Relaxed structures from a DFT study of the 90° Shockley partial in AlP (F-43m)

They can include metastable forms and reference structures, such as a clean host or a free molecule. Learned potentials proposed many of the starting structures, and made any amorphous part.

A clean dipole's atoms and cell (144 Al and 144 P atoms), relaxed in r2SCAN:
288
Lattice="18.9434 -19.0198 0.0168 21.2295 19.0198 -0.0291 0 0 7.7474" pbc="T T T"
P 10.596 -9.895 0.022
P 17.331 -9.902 0.006
Al 19.573 -9.111 0.004
P 19.614 -6.736 0.004
P 26.258 -6.75 0.002
Al 28.484 -5.993 0.023
Al 8.306 -5.899 0.016
Al 21.85 -5.939 0.001
P 34.976 -3.658 -0.005
P 21.986 -3.563 -0.002
P 28.557 -3.607 0.019
P 8.216 -3.533 0.014
Al 3.674 -2.759 0.007
Al 17.566 -2.765 -0.001
Al 1.048 0.401 0.007
Al 7.64 0.392 0.027
P 34.202 2.727 0.007
P 20.455 2.773 -0.006
Al 16.104 3.621 -0.003
Al 22.699 3.581 -0.008
P 29.566 5.896 0.04
P 16.167 5.978 0.007
P 22.805 5.952 -0.002
Al 25.051 6.739 0.005
Al 31.817 6.726 0.003
Al 18.381 6.751 0
P 11.724 9.081 -0.008
P 18.394 9.116 0.006
P 25.082 9.114 0
Al 13.944 9.848 0.029
Al 20.613 9.915 -0.004
Al 27.326 9.915 0.01
P 20.567 12.287 -0.009
P 27.297 12.291 -0.007
Al 16.125 12.998 0
Al 22.793 13.082 -0.013
Al 18.21 16.225 -0.025
P 3.297 -0.403 0.061
Al 29.549 3.503 0.102
P 13.916 12.211 0.076
Al 30.789 -2.901 0.24
Al 13.527 0.585 0.22
P 31.392 -0.584 0.768
Al 11.209 0.579 1.349
P 33.471 -0.596 1.657
P 11.825 -3.445 1.798
P 16.36 -16.24 1.94
Al 18.594 -15.442 1.944
P 18.48 -13.073 1.943
P 25.129 -13.04 1.918
Al 13.958 -12.3 1.948
Al 20.711 -12.281 1.941
P 13.956 -9.908 1.942
P 20.68 -9.909 1.939
P 27.323 -9.911 1.927
Al 29.556 -9.186 1.94
Al 16.21 -9.107 1.944
Al 22.906 -9.112 1.939
P 29.548 -6.835 1.946
P 16.255 -6.727 1.947
P 22.938 -6.741 1.936
Al 25.165 -5.966 1.935
Al 18.509 -5.937 1.942
Al 11.758 -5.839 1.887
P 18.648 -3.563 1.945
P 25.266 -3.589 1.928
Al 33.886 -2.937 1.946
Al 20.904 -2.756 1.931
Al 27.488 -2.829 1.945
Al 14.182 -2.715 1.915
P 27.844 -0.459 1.866
P 21.26 -0.395 1.913
Al 23.525 0.411 1.862
Al 37.904 0.415 1.894
P 4.071 2.766 1.925
P 10.582 2.832 1.857
P 17.149 2.768 1.935
P 23.828 2.774 1.919
Al 26.107 3.548 1.929
Al 32.973 3.461 1.948
Al 6.255 3.618 1.893
Al 12.772 3.648 1.901
Al 19.367 3.573 1.936
P 19.471 5.945 1.938
P 26.185 5.928 1.937
P 32.932 5.866 1.931
P 12.827 6.001 1.934
Al 15.053 6.733 1.943
Al 21.696 6.749 1.936
Al 8.404 6.753 1.89
P 21.728 9.123 1.935
P 28.469 9.112 1.949
Al 17.274 9.883 1.944
Al 23.962 9.922 1.936
P 17.233 12.251 1.946
P 23.931 12.298 1.928
Al 19.442 13.062 1.93
Al 26.17 13.108 1.931
P 19.321 15.434 1.914
Al 21.529 16.246 1.909
P 21.195 18.612 1.908
Al 9.479 -9.057 1.962
P 9.491 -6.655 1.951
P 4.847 -3.537 1.953
Al 7.092 -2.691 1.981
P 14.748 -0.411 1.988
Al 4.46 0.406 1.974
Al 16.936 0.394 1.958
Al 28.443 6.716 1.978
P 15.06 9.093 1.962
Al 31.755 -6.079 2.054
P 6.749 -0.334 2.081
P 30.634 2.675 2.088
P 31.71 -3.725 2.205
Al 29.986 0.386 2.409
P 11.391 -0.382 3.57
Al 34.438 0.393 3.729
Al 10.8 -2.662 3.793
P 24.518 -0.408 3.833
P 36.733 -0.408 3.772
Al 26.733 0.397 3.754
P 13.825 2.761 3.827
Al 9.512 3.64 3.812
Al 36.441 3.565 3.841
P 9.507 6.002 3.823
P 22.66 15.444 3.848
Al 18.205 16.248 3.839
P 19.703 -16.248 3.879
Al 21.926 -15.451 3.882
P 15.109 -13.081 3.879
P 21.814 -13.082 3.878
Al 17.355 -12.284 3.878
Al 24.033 -12.288 3.871
P 10.599 -9.903 3.892
P 17.333 -9.909 3.877
P 23.992 -9.922 3.873
Al 26.215 -9.159 3.867
Al 12.841 -9.06 3.872
Al 19.573 -9.116 3.875
P 26.214 -6.803 3.873
P 12.863 -6.661 3.853
P 19.616 -6.743 3.874
Al 28.446 -6.116 3.883
Al 15.139 -5.902 3.882
Al 21.849 -5.942 3.871
Al 8.374 -5.788 3.89
P 28.438 -3.779 3.868
P 21.979 -3.569 3.867
P 34.982 -3.634 3.902
P 15.247 -3.526 3.89
P 8.4 -3.363 3.892
Al 3.655 -2.767 3.881
Al 24.213 -2.776 3.861
Al 17.544 -2.749 3.878
P 3.308 -0.405 3.871
P 17.94 -0.396 3.929
Al 1.072 0.406 3.853
Al 13.606 0.377 3.887
Al 20.193 0.406 3.88
P 27.219 2.734 3.888
P 34.181 2.749 3.86
P 20.468 2.773 3.868
P 7.29 2.907 3.854
Al 16.041 3.554 3.863
Al 22.711 3.577 3.86
P 16.135 5.927 3.878
P 29.562 5.891 3.937
P 22.818 5.953 3.868
Al 18.356 6.722 3.873
Al 31.819 6.716 3.875
Al 11.725 6.755 3.865
Al 25.063 6.751 3.871
P 11.719 9.109 3.875
P 18.382 9.092 3.877
P 25.104 9.134 3.869
Al 13.95 9.839 3.905
Al 20.601 9.901 3.872
Al 27.35 9.953 3.878
P 13.933 12.191 3.95
P 20.56 12.274 3.866
P 27.354 12.35 3.863
Al 16.127 13.013 3.89
Al 22.784 13.074 3.862
Al 29.537 3.499 4.011
Al 30.561 -2.928 4.14
Al 7.724 0.586 4.096
P 29.999 -0.6 4.688
Al 10.036 0.579 5.227
P 27.91 -0.598 5.548
P 33.541 -0.465 5.704
Al 37.882 0.403 5.719
P 10.595 2.839 5.729
P 16.341 -16.249 5.808
Al 18.583 -15.452 5.814
P 18.473 -13.08 5.817
P 25.127 -13.04 5.822
Al 13.99 -12.265 5.817
Al 20.706 -12.288 5.815
P 13.97 -9.884 5.806
P 20.673 -9.916 5.814
P 27.324 -9.91 5.806
Al 29.553 -9.169 5.831
Al 9.48 -9.06 5.828
Al 16.223 -9.1 5.812
Al 22.899 -9.12 5.808
P 22.925 -6.752 5.811
P 29.547 -6.814 5.84
P 9.491 -6.658 5.823
P 16.266 -6.727 5.807
Al 25.153 -5.992 5.811
Al 18.517 -5.938 5.81
Al 11.756 -5.841 5.809
P 4.826 -3.565 5.809
P 18.656 -3.568 5.806
P 25.232 -3.624 5.807
P 11.815 -3.444 5.811
Al 27.456 -2.928 5.793
Al 20.909 -2.762 5.806
Al 33.869 -2.839 5.823
Al 7.06 -2.705 5.814
Al 14.146 -2.697 5.844
P 21.271 -0.402 5.811
Al 4.309 0.398 5.844
Al 23.505 0.422 5.788
P 4.059 2.771 5.81
P 17.126 2.763 5.804
P 23.813 2.784 5.804
Al 6.253 3.616 5.815
Al 12.803 3.592 5.771
Al 19.357 3.562 5.801
Al 26.08 3.571 5.804
Al 33.052 3.562 5.833
P 19.465 5.937 5.808
P 26.176 5.945 5.814
P 32.976 5.937 5.81
P 12.825 5.959 5.789
Al 8.405 6.749 5.77
Al 15.045 6.72 5.817
Al 21.694 6.739 5.804
P 15.057 9.082 5.839
P 21.724 9.114 5.806
P 28.465 9.125 5.821
Al 17.275 9.871 5.815
Al 23.959 9.91 5.805
P 17.241 12.236 5.816
P 23.922 12.284 5.797
Al 19.443 13.067 5.8
Al 26.16 13.089 5.795
P 19.32 15.443 5.78
Al 21.53 16.253 5.782
P 21.205 18.623 5.755
Al 31.765 -6.073 5.899
P 6.499 -0.396 5.881
P 14.491 -0.344 5.948
Al 16.783 0.402 5.85
Al 28.433 6.736 5.851
P 31.73 -3.715 5.991
P 30.807 2.724 5.963
Al 31.415 0.426 6.278
P 9.85 -0.394 7.433
Al 26.971 0.396 7.619
Al 34.661 0.379 7.597
Al 24.027 -12.247 7.745
P 24.005 -9.884 7.746
Al 12.848 -9.084 7.748
Al 26.235 -9.12 7.742
P 12.889 -6.701 7.726
Al 15.157 -5.924 7.746
P 15.29 -3.558 7.742
Al 24.224 -2.761 7.737
Al 10.457 -2.686 7.66
P 17.939 -0.411 7.739
P 24.673 -0.403 7.666
P 36.879 -0.419 7.686
Al 20.172 0.408 7.728
P 27.248 2.75 7.718
P 7.355 2.777 7.725
P 13.902 2.906 7.731
Al 9.533 3.626 7.672
Al 36.447 3.573 7.73
P 9.505 5.985 7.702
Al 11.731 6.726 7.727
P 22.672 15.453 7.721
P 19.693 -16.25 7.754
Al 21.913 -15.449 7.758
P 15.112 -13.073 7.756
P 21.816 -13.075 7.753
Al 17.357 -12.278 7.756

A clean dipole's atoms and cell (144 Al and 144 P atoms), relaxed in r2SCAN:
288
Lattice="18.9279 -19.0237 0.0197 21.1807 19.0237 0.1125 0 0 7.7474" pbc="T T T"
P 18.715 -9.905 0.041
Al 14.243 -9.089 0.043
P 21.063 -16.252 0.149
Al 16.615 -15.439 0.145
P 16.504 -13.069 0.092
P 23.17 -13.081 0.089
Al 18.741 -12.278 0.085
Al 25.373 -12.26 0.075
P 11.985 -9.876 0.068
P 7.527 -6.657 0.066
Al 9.773 -5.763 0.077
P 9.795 -3.34 0.118
Al 5.076 -2.743 0.116
P 8.659 2.877 0.135
Al 4.348 3.571 0.13
P 26.457 9.142 0.115
P 15.271 12.224 0.1
P 21.91 12.301 0.145
Al 17.458 13.074 0.134
Al 31.909 -2.963 0.239
Al 2.439 0.405 0.196
Al 30.942 3.478 0.192
P 30.924 5.882 0.177
Al 33.167 6.749 0.2
Al 28.703 9.968 0.16
Al 24.143 13.097 0.164
P 17.329 15.451 0.218
P 24.021 15.466 0.213
Al 19.524 16.271 0.222
P 4.683 -0.394 0.268
P 38.105 -0.387 0.325
P 35.551 2.786 0.274
Al 35.843 0.421 0.384
Al 9.098 0.562 0.557
P 31.428 -0.631 0.669
P 29.309 -0.629 1.493
Al 11.534 0.555 1.515
Al 28.798 -2.961 1.815
P 15.963 -0.403 1.776
P 22.647 -0.378 1.831
Al 18.21 0.401 1.832
Al 24.907 0.434 1.773
P 28.671 -9.906 1.938
P 30.9 -6.862 1.931
P 17.656 -6.733 1.929
P 24.278 -6.742 1.921
Al 26.501 -5.992 1.906
Al 13.173 -5.886 1.932
Al 19.897 -5.932 1.922
P 20.043 -3.559 1.882
P 26.571 -3.617 1.856
P 13.279 -3.516 1.877
Al 15.581 -2.75 1.875
Al 22.284 -2.74 1.871
P 18.473 2.767 1.889
P 25.189 2.793 1.892
P 11.909 2.874 1.908
Al 14.116 3.592 1.885
Al 20.704 3.585 1.9
Al 27.473 3.552 1.912
P 14.187 5.952 1.912
Al 16.399 6.731 1.938
Al 9.758 6.766 1.924
Al 11.984 9.816 1.923
P 13.126 -13.074 2.032
P 19.851 -13.077 2.028
Al 15.377 -12.274 2.023
Al 22.073 -12.284 2.021
P 15.36 -9.897 1.984
P 22.039 -9.911 1.973
Al 17.606 -9.106 1.973
Al 24.254 -9.111 1.962
Al 10.87 -9.033 2.003
P 10.891 -6.627 2.007
Al 6.352 -5.889 2.005
P 6.27 -3.518 2.042
P 27.543 5.933 1.998
P 7.542 6.003 1.996
P 20.812 5.959 1.95
Al 23.045 6.765 1.97
P 16.414 9.096 1.98
P 23.079 9.139 2.025
Al 18.62 9.915 2.008
P 17.735 -16.239 2.087
Al 19.964 -15.448 2.08
Al 33.092 -6.052 2.06
Al 8.512 -2.628 2.088
P 1.348 -0.397 2.13
P 5.428 2.772 2.075
Al 7.599 3.646 2.064
Al 29.8 6.726 2.099
P 29.819 9.127 2.101
Al 25.319 9.937 2.054
P 18.57 12.289 2.066
P 25.291 12.313 2.097
Al 20.784 13.093 2.087
P 33.015 -3.69 2.163
Al 35.152 -2.774 2.186
Al 5.772 0.409 2.218
P 32.144 2.712 2.173
Al 34.4 3.571 2.199
P 20.649 15.464 2.15
Al 22.869 16.263 2.158
P 34.736 -0.409 2.349
Al 39.205 0.417 2.255
P 8.005 -0.334 2.453
Al 32.454 0.372 2.502
P 12.626 -0.348 3.506
Al 28.293 0.381 3.532
P 26.01 -0.392 3.683
Al 14.87 0.39 3.698
P 27.559 -6.804 3.848
P 29.784 -3.805 3.779
P 16.688 -3.56 3.816
P 23.348 -3.548 3.81
Al 18.953 -2.758 3.816
Al 25.577 -2.752 3.785
Al 12.174 -2.658 3.811
P 19.301 -0.398 3.772
Al 21.552 0.425 3.774
P 28.629 2.72 3.841
P 15.164 2.757 3.815
P 21.812 2.792 3.833
Al 17.381 3.558 3.83
Al 24.065 3.597 3.836
Al 25.373 -12.261 3.949
P 11.985 -9.876 3.942
P 18.715 -9.905 3.915
P 25.339 -9.902 3.902
Al 27.563 -9.157 3.874
Al 14.243 -9.089 3.916
Al 20.946 -9.109 3.906
P 7.527 -6.657 3.94
P 14.288 -6.711 3.874
P 20.988 -6.733 3.863
Al 29.793 -6.141 3.858
Al 16.549 -5.93 3.862
Al 23.212 -5.926 3.854
Al 10.845 3.675 3.864
P 17.487 5.932 3.872
P 10.862 6.024 3.854
P 24.167 5.97 3.903
Al 13.094 6.725 3.851
Al 19.703 6.748 3.891
Al 26.419 6.757 3.938
P 13.096 9.077 3.863
P 19.729 9.124 3.941
Al 15.307 9.863 3.92
P 21.063 -16.252 4.023
Al 16.615 -15.439 4.018
P 16.504 -13.069 3.966
P 23.17 -13.081 3.963
Al 18.741 -12.278 3.959
Al 9.772 -5.763 3.951
P 9.794 -3.34 3.992
Al 5.076 -2.743 3.99
P 8.659 2.877 4.008
Al 4.348 3.571 4.004
P 26.457 9.142 3.988
Al 21.954 9.928 3.965
Al 28.703 9.967 4.034
P 15.272 12.224 3.974
P 21.91 12.301 4.018
Al 17.458 13.074 4.008
Al 24.143 13.097 4.038
Al 31.909 -2.963 4.113
P 4.683 -0.394 4.142
Al 2.438 0.405 4.07
P 35.551 2.786 4.147
Al 30.942 3.478 4.066
P 30.925 5.882 4.051
Al 33.167 6.749 4.074
P 17.329 15.451 4.091
P 24.021 15.466 4.087
Al 19.524 16.271 4.096
P 38.105 -0.387 4.199
Al 35.843 0.421 4.258
Al 9.098 0.563 4.431
P 31.429 -0.631 4.542
P 29.309 -0.629 5.367
Al 11.534 0.554 5.389
P 15.963 -0.403 5.65
Al 24.906 0.434 5.647
P 26.571 -3.617 5.73
Al 28.798 -2.961 5.689
Al 15.581 -2.75 5.749
Al 22.284 -2.74 5.745
P 22.647 -0.378 5.704
Al 18.21 0.401 5.706
P 22.039 -9.911 5.847
P 28.671 -9.906 5.811
Al 17.606 -9.106 5.847
Al 24.254 -9.111 5.835
P 30.9 -6.862 5.805
P 17.656 -6.733 5.803
P 24.278 -6.742 5.794
Al 26.501 -5.992 5.78
Al 13.173 -5.886 5.806
Al 19.897 -5.933 5.796
P 20.043 -3.559 5.755
P 13.279 -3.516 5.751
P 18.473 2.767 5.763
P 25.189 2.793 5.766
P 11.908 2.875 5.782
Al 14.116 3.592 5.758
Al 20.704 3.585 5.774
Al 27.473 3.552 5.785
P 14.187 5.952 5.786
P 20.812 5.959 5.824
Al 16.399 6.731 5.812
Al 9.759 6.766 5.797
Al 23.045 6.764 5.844
Al 11.984 9.816 5.797
P 13.126 -13.074 5.906
P 19.851 -13.077 5.901
Al 15.377 -12.274 5.897
Al 22.073 -12.284 5.894
P 15.36 -9.897 5.857
Al 10.87 -9.033 5.877
P 10.891 -6.627 5.88
Al 33.092 -6.052 5.934
Al 6.353 -5.889 5.878
P 6.27 -3.518 5.916
P 5.429 2.772 5.949
Al 7.599 3.645 5.938
P 27.543 5.933 5.872
P 7.542 6.003 5.87
P 16.414 9.096 5.854
P 23.079 9.139 5.898
Al 18.62 9.915 5.882
Al 25.319 9.937 5.927
P 18.57 12.289 5.94
P 17.735 -16.239 5.961
Al 19.964 -15.448 5.954
P 33.015 -3.69 6.037
Al 8.512 -2.628 5.963
P 1.347 -0.397 6.004
P 32.144 2.712 6.047
Al 29.8 6.726 5.973
P 29.819 9.127 5.975
P 25.291 12.313 5.971
Al 20.784 13.093 5.96
P 20.648 15.464 6.024
Al 22.869 16.263 6.032
Al 35.152 -2.773 6.06
Al 5.772 0.409 6.091
Al 39.205 0.417 6.129
Al 34.399 3.57 6.073
P 34.735 -0.409 6.223
P 8.006 -0.334 6.326
Al 32.455 0.372 6.376
P 12.627 -0.349 7.38
Al 28.293 0.381 7.405
P 19.302 -0.398 7.646
P 26.01 -0.392 7.557
Al 14.871 0.39 7.572
Al 21.552 0.425 7.648
Al 27.563 -9.157 7.748
P 27.558 -6.804 7.722
P 14.288 -6.711 7.747
P 20.988 -6.733 7.737
Al 29.793 -6.141 7.731
Al 16.549 -5.93 7.736
Al 23.213 -5.926 7.727
P 29.785 -3.806 7.652
P 16.688 -3.56 7.69
P 23.348 -3.549 7.684
Al 18.953 -2.758 7.689
Al 25.577 -2.752 7.658
Al 12.174 -2.659 7.685
P 28.629 2.72 7.714
P 15.163 2.757 7.689
P 21.812 2.792 7.706
Al 17.381 3.558 7.703
Al 24.065 3.597 7.71
Al 10.845 3.675 7.738
P 17.487 5.932 7.746
P 10.862 6.023 7.728
Al 13.094 6.725 7.725
P 13.096 9.077 7.737
P 25.339 -9.901 7.776
Al 20.946 -9.109 7.779
P 24.167 5.97 7.777
Al 19.703 6.748 7.765
Al 26.419 6.757 7.811
P 19.729 9.124 7.815
Al 15.307 9.862 7.793
Al 21.954 9.928 7.839

A clean dipole's atoms and cell (144 Al and 144 P atoms), relaxed in r2SCAN:
288
Lattice="18.9329 -19.0376 0.0453 21.2148 19.0376 0.0683 0 0 7.7474" pbc="T T T"
P 19.276 -9.923 0.05
Al 14.786 -9.132 0.041
Al 21.504 -9.117 0.057
Al 28.141 -9.116 0.085
P 28.136 -6.783 0.084
P 14.827 -6.733 0.055
P 21.542 -6.747 0.068
Al 30.369 -6.054 0.091
Al 17.092 -5.958 0.066
Al 23.772 -5.926 0.074
P 30.356 -3.742 0.088
P 17.209 -3.574 0.083
P 23.885 -3.561 0.08
Al 32.516 -2.865 0.095
Al 12.72 -2.772 0.079
Al 19.489 -2.773 0.08
Al 26.133 -2.756 0.083
P 32.22 -0.556 0.097
P 19.76 -0.404 0.095
P 26.461 -0.404 0.083
Al 28.789 0.31 0.082
Al 15.513 0.404 0.123
Al 22.044 0.415 0.085
P 15.731 2.768 0.079
P 22.352 2.78 0.078
Al 17.966 3.58 0.082
Al 24.638 3.568 0.079
P 18.053 5.945 0.069
P 24.733 5.951 0.075
P 11.433 6.086 0.052
Al 13.672 6.794 0.057
Al 20.285 6.754 0.072
P 13.666 9.125 0.053
P 20.305 9.125 0.066
Al 15.886 9.911 0.059
Al 22.536 9.919 0.069
P 15.848 12.255 0.054
Al 18.041 13.092 0.058
P 13.284 -0.437 0.166
P 8.863 -0.313 1.706
Al 6.439 0.441 1.841
Al 6.911 -5.936 1.938
P 6.858 -3.534 1.925
Al 9.104 -2.713 1.913
P 1.963 -0.415 1.897
P 6.019 2.783 1.915
Al 8.15 3.71 1.91
Al 18.634 -18.63 1.955
P 18.318 -16.261 1.962
Al 20.526 -15.46 1.962
P 13.69 -13.112 1.961
P 20.422 -13.09 1.975
Al 15.928 -12.313 1.969
Al 22.631 -12.28 1.98
P 15.916 -9.924 1.976
P 22.606 -9.916 1.994
Al 11.415 -9.11 1.956
Al 18.158 -9.133 1.987
Al 24.818 -9.092 2.002
P 18.203 -6.753 1.998
P 31.47 -6.821 2.03
P 11.438 -6.683 1.951
P 24.841 -6.739 2.011
Al 27.072 -5.961 2.02
Al 13.714 -5.941 2
Al 20.449 -5.949 2.004
P 33.604 -3.668 2.032
P 20.573 -3.575 2.013
P 27.134 -3.616 2.021
P 13.808 -3.544 2.035
Al 29.366 -2.857 2.024
Al 16.119 -2.778 2.026
Al 22.828 -2.752 2.016
Al 35.751 -2.775 2.034
P 29.727 -0.554 2.02
P 23.119 -0.389 2.016
P 35.472 -0.412 2.03
Al 33.152 0.308 2.031
Al 25.406 0.404 2.016
P 32.752 2.687 2.025
P 19.02 2.764 2.021
P 25.741 2.772 2.016
P 12.43 2.917 1.962
Al 28.063 3.504 2.018
Al 34.984 3.53 2.028
Al 14.697 3.635 1.998
Al 21.275 3.58 2.018
P 28.112 5.906 2.016
P 8.117 6.043 1.951
P 14.742 5.977 1.997
P 21.378 5.954 2.01
Al 23.628 6.747 2.012
Al 30.384 6.662 2.021
Al 10.328 6.83 1.987
Al 16.975 6.757 2.003
P 16.982 9.11 1.997
P 23.658 9.129 2.006
P 30.399 9.086 2.017
P 10.317 9.159 1.982
Al 12.557 9.89 1.989
Al 19.198 9.924 2.001
Al 25.904 9.913 2.009
P 19.154 12.29 1.996
P 25.885 12.304 2.003
Al 14.738 13.034 1.99
Al 21.368 13.088 1.999
P 21.26 15.458 1.992
Al 23.468 16.252 1.991
P 16.445 -0.409 2.107
Al 18.726 0.403 2.057
Al 12.519 0.622 2.063
P 5.323 -0.406 3.753
Al 3.046 0.405 3.808
Al 9.208 0.642 3.774
Al 4.899 3.594 3.849
P 21.648 -16.27 3.892
Al 17.176 -15.47 3.901
P 17.073 -13.091 3.907
P 23.745 -13.081 3.914
Al 12.527 -12.346 3.896
Al 19.298 -12.296 3.914
Al 25.929 -12.222 3.925
P 12.535 -9.928 3.895
P 19.275 -9.92 3.925
P 25.913 -9.882 3.939
Al 14.788 -9.142 3.915
Al 21.503 -9.116 3.932
P 8.066 -6.715 3.878
P 14.836 -6.748 3.928
P 21.54 -6.745 3.943
Al 17.098 -5.966 3.937
Al 10.307 -5.872 3.885
Al 23.771 -5.926 3.948
P 10.321 -3.429 3.869
Al 5.642 -2.781 3.853
P 15.693 2.776 3.948
P 9.242 2.938 3.873
Al 17.948 3.573 3.949
P 18.046 5.94 3.942
P 11.431 6.04 3.922
P 24.734 5.951 3.949
Al 13.668 6.778 3.937
Al 20.281 6.751 3.944
P 13.663 9.113 3.926
P 20.304 9.123 3.938
P 27.029 9.116 3.947
Al 15.883 9.905 3.933
Al 22.536 9.918 3.941
P 15.846 12.251 3.928
P 22.501 12.295 3.936
Al 18.039 13.09 3.932
Al 24.73 13.079 3.938
P 17.939 15.454 3.927
P 24.634 15.458 3.927
Al 20.127 16.27 3.928
Al 28.137 -9.109 3.959
P 28.135 -6.778 3.959
Al 30.369 -6.053 3.965
P 30.357 -3.741 3.962
P 17.223 -3.587 3.952
P 23.883 -3.56 3.954
Al 32.516 -2.864 3.968
Al 19.499 -2.78 3.954
Al 26.131 -2.757 3.957
Al 12.656 -2.731 3.951
P 32.219 -0.555 3.967
P 19.808 -0.416 3.968
P 26.453 -0.403 3.956
P 38.799 -0.396 3.967
Al 28.782 0.31 3.956
Al 15.325 0.432 4.018
Al 22.071 0.414 3.959
Al 36.517 0.397 3.969
P 29.183 2.693 3.956
P 22.361 2.78 3.954
P 36.167 2.771 3.966
Al 31.53 3.391 3.961
Al 24.642 3.569 3.953
Al 11.452 3.712 3.951
P 31.505 5.832 3.959
Al 27.002 6.717 3.952
Al 29.28 9.906 3.952
P 12.892 -0.329 4.137
P 8.487 -0.415 5.678
Al 6.259 0.418 5.733
Al 18.661 -18.631 5.829
P 18.325 -16.263 5.836
Al 20.533 -15.464 5.836
P 13.689 -13.112 5.834
P 20.426 -13.093 5.849
Al 15.927 -12.312 5.844
Al 11.416 -9.111 5.831
P 11.441 -6.686 5.825
Al 6.893 -5.962 5.813
P 6.818 -3.576 5.8
Al 9.052 -2.756 5.783
P 2.012 -0.402 5.771
P 5.992 2.781 5.782
Al 8.125 3.715 5.813
P 8.108 6.047 5.813
P 10.316 9.155 5.848
Al 22.634 -12.283 5.855
P 15.916 -9.924 5.854
P 22.607 -9.918 5.868
Al 18.157 -9.131 5.862
Al 24.819 -9.094 5.878
P 18.202 -6.751 5.877
P 31.469 -6.823 5.903
P 24.842 -6.741 5.885
Al 27.071 -5.961 5.895
Al 13.715 -5.94 5.857
Al 20.449 -5.948 5.881
P 33.602 -3.669 5.906
P 20.572 -3.575 5.893
P 27.133 -3.616 5.894
P 13.81 -3.543 5.868
Al 29.366 -2.857 5.898
Al 16.122 -2.792 5.884
Al 22.828 -2.751 5.892
Al 35.749 -2.776 5.908
P 29.725 -0.554 5.89
P 16.449 -0.425 5.892
P 23.12 -0.389 5.901
P 35.464 -0.413 5.903
Al 33.145 0.307 5.905
Al 18.729 0.402 5.885
Al 25.407 0.404 5.896
P 32.75 2.687 5.899
P 19.012 2.763 5.885
P 25.742 2.772 5.892
P 12.508 2.923 5.884
Al 28.064 3.504 5.893
Al 34.983 3.531 5.902
Al 21.27 3.578 5.886
Al 14.719 3.655 5.894
P 28.112 5.907 5.89
P 14.76 5.995 5.876
P 21.374 5.952 5.882
Al 23.624 6.743 5.884
Al 30.384 6.663 5.895
Al 10.325 6.825 5.852
Al 16.985 6.77 5.879
P 16.989 9.121 5.871
P 23.652 9.123 5.88
P 30.399 9.087 5.891
Al 12.556 9.888 5.861
Al 19.204 9.931 5.874
Al 25.897 9.902 5.883
P 19.159 12.296 5.869
P 25.87 12.288 5.877
Al 14.737 13.032 5.864
Al 21.374 13.093 5.872
P 21.269 15.465 5.865
Al 23.478 16.259 5.863
Al 12.047 0.647 6.234
Al 9.719 0.664 7.372
P 10.348 -3.4 7.73
Al 5.64 -2.794 7.736
P 5.323 -0.418 7.711
Al 3.044 0.405 7.728
P 9.214 2.938 7.721
Al 4.905 3.594 7.728
Al 11.388 3.77 7.748
P 21.652 -16.27 7.776
Al 17.175 -15.471 7.772
P 17.073 -13.093 7.779
P 23.748 -13.082 7.792
Al 12.528 -12.346 7.77
Al 19.298 -12.298 7.785
Al 25.935 -12.23 7.803
P 12.537 -9.927 7.77
P 25.916 -9.888 7.815
P 8.074 -6.707 7.752
Al 10.316 -5.855 7.754
P 38.798 -0.396 7.83
Al 36.515 0.397 7.836
P 29.185 2.694 7.83
P 36.166 2.77 7.838
Al 31.531 3.391 7.835
P 31.507 5.832 7.833
Al 27.001 6.718 7.826
P 27.031 9.118 7.821
Al 29.283 9.91 7.827
P 22.499 12.295 7.811
Al 24.729 13.077 7.813
P 17.94 15.455 7.8
P 24.63 15.455 7.805
Al 20.128 16.271 7.8

The stacking fault alone (6 Al and 6 P atoms), relaxed in r2SCAN:
12
Lattice="3.3547 0 1.9368 2.2365 18.997 0 0 0 3.8737" pbc="T T T"
Al 2.236 6.729 1.937
P 2.236 9.102 1.937
Al 4.473 9.892 1.937
P 4.473 12.265 1.937
Al 2.236 16.223 1.937
P 2.236 18.602 1.937
Al 1.118 0.4 3.874
P 1.118 2.779 3.874
Al 3.355 3.567 3.874
P 3.355 5.94 3.874
Al 3.354 13.055 3.874
P 3.354 15.427 3.874
